Relaxed surfaces of ZnSnGa2N4 (Cmc21)

Miller indices refer to the conventional cell with roughly a = 6.5 Å, b = 11.4 Å, c = 5.3 Å. A slab's termination, or an adsorbate's site, needn't be the most stable one. Unless it was free, the lattice is the bulk crystal's, which may come from another functional.

A (110) slab (8 Ga, 16 N, 4 Sn and 4 Zn atoms), relaxed in r2SCAN:
32
Lattice="5.328 0 0 0 6.5569 0 0 0 23.7831" pbc="T T F"
N 1.927 1.569 7.198
N 2.015 4.991 7.175
Zn 0.131 4.932 7.406
Ga 0.122 1.613 7.486
Sn 2.631 3.292 8.027
Ga 2.632 6.547 8.023
N 4.589 0.032 8.063
N 4.705 3.232 8.137
N 2.074 0.034 9.991
N 1.946 3.208 10.026
Ga 0.009 3.246 10.07
Sn 0.004 6.529 10.052
Ga 2.646 1.654 10.92
N 4.599 1.677 10.927
Zn 2.637 4.863 10.931
N 4.69 4.823 10.99
N 2.026 1.674 12.793
Zn 5.301 1.633 12.852
N 1.935 4.82 12.856
Ga 5.31 4.843 12.863
Ga 2.673 3.251 13.714
Sn 2.668 6.525 13.731
N 4.61 3.289 13.757
N 4.738 6.463 13.792
N 2.041 3.265 15.647
N 1.925 6.465 15.72
Sn 5.295 3.205 15.756
Ga 5.296 6.507 15.76
Ga 2.786 4.884 16.297
Zn 2.795 1.565 16.377
N 4.679 1.505 16.608
N 4.591 4.928 16.585

A (100) slab (16 Ga, 32 N, 8 Sn and 8 Zn atoms), relaxed in r2SCAN:
64
Lattice="5.328 0 0 0 11.3741 0 0 0 27.3627" pbc="T T F"
N 1.925 0.888 7.11
N 4.589 10.486 7.11
Ga 0.108 0.745 7.398
Ga 2.772 10.629 7.398
N 4.715 1.884 8.742
Sn 2.638 2.017 8.71
Sn 5.302 9.357 8.71
N 2.051 9.49 8.742
N 2.006 3.903 8.832
N 4.67 7.471 8.832
Zn 0.112 3.736 9.004
Zn 2.776 7.638 9.004
Ga 0.007 0.903 10.434
N 1.955 0.89 10.364
Ga 2.645 4.76 10.39
N 4.591 4.799 10.422
N 1.927 6.575 10.422
Ga 5.309 6.614 10.39
Ga 2.671 10.471 10.434
N 4.619 10.485 10.364
N 4.7 1.834 12.018
Zn 2.642 1.885 12.002
N 2.036 9.541 12.018
Zn 5.306 9.489 12.002
Sn 5.323 3.806 12.086
N 2.069 3.861 12.089
N 4.733 7.513 12.089
Sn 2.659 7.568 12.086
N 1.937 0.888 13.627
Ga 5.315 0.92 13.638
Ga 2.651 10.454 13.638
N 4.601 10.486 13.627
Ga 2.651 4.767 13.725
N 4.601 4.799 13.735
N 1.937 6.575 13.735
Ga 5.315 6.607 13.725
N 4.733 1.826 15.274
Sn 2.659 1.881 15.276
N 2.036 3.853 15.345
N 4.7 7.521 15.345
N 2.069 9.549 15.274
Sn 5.323 9.493 15.276
Zn 5.306 3.802 15.361
Zn 2.642 7.572 15.361
N 1.927 0.888 16.941
Ga 2.671 4.784 16.929
Ga 0.007 6.59 16.929
N 4.591 10.486 16.941
Ga 5.309 0.927 16.973
N 4.619 4.797 16.998
N 1.955 6.577 16.998
Ga 2.645 10.447 16.973
Zn 2.776 1.951 18.359
Zn 0.112 9.424 18.359
N 4.67 1.784 18.531
N 2.006 9.59 18.531
N 2.051 3.803 18.621
N 4.715 7.571 18.621
Sn 5.302 3.67 18.653
Sn 2.638 7.704 18.653
Ga 2.772 4.942 19.965
Ga 0.108 6.432 19.965
N 4.589 4.799 20.253
N 1.925 6.575 20.253

A (010) slab (8 Ga, 16 N, 4 Sn and 4 Zn atoms), relaxed in r2SCAN:
32
Lattice="5.328 0 0 0 6.5268 0 0 0 23.8829" pbc="T T F"
N 4.594 1.592 7.165
N 4.594 4.935 7.165
Ga 2.813 1.617 7.477
Ga 2.813 4.91 7.477
Zn 5.31 0 8.025
N 2.019 3.263 8.025
Sn 5.282 3.263 8.026
N 2.004 0 8.107
Sn 2.664 0 10.124
N 4.729 0 10.13
Zn 2.674 3.263 10.11
N 4.705 3.263 10.078
Ga 5.305 1.664 10.989
Ga 5.305 4.863 10.989
N 1.93 1.665 11.059
N 1.93 4.862 11.059
N 4.594 1.665 12.824
N 4.594 4.862 12.824
Ga 2.641 1.664 12.894
Ga 2.641 4.863 12.894
Sn 0 0 13.759
N 2.065 0 13.753
Zn 0.01 3.263 13.773
N 2.041 3.263 13.805
N 4.668 0 15.775
Zn 2.646 0 15.858
Sn 2.618 3.263 15.857
N 4.683 3.263 15.858
Ga 0.149 1.617 16.406
Ga 0.149 4.91 16.406
N 1.93 1.592 16.718
N 1.93 4.935 16.718
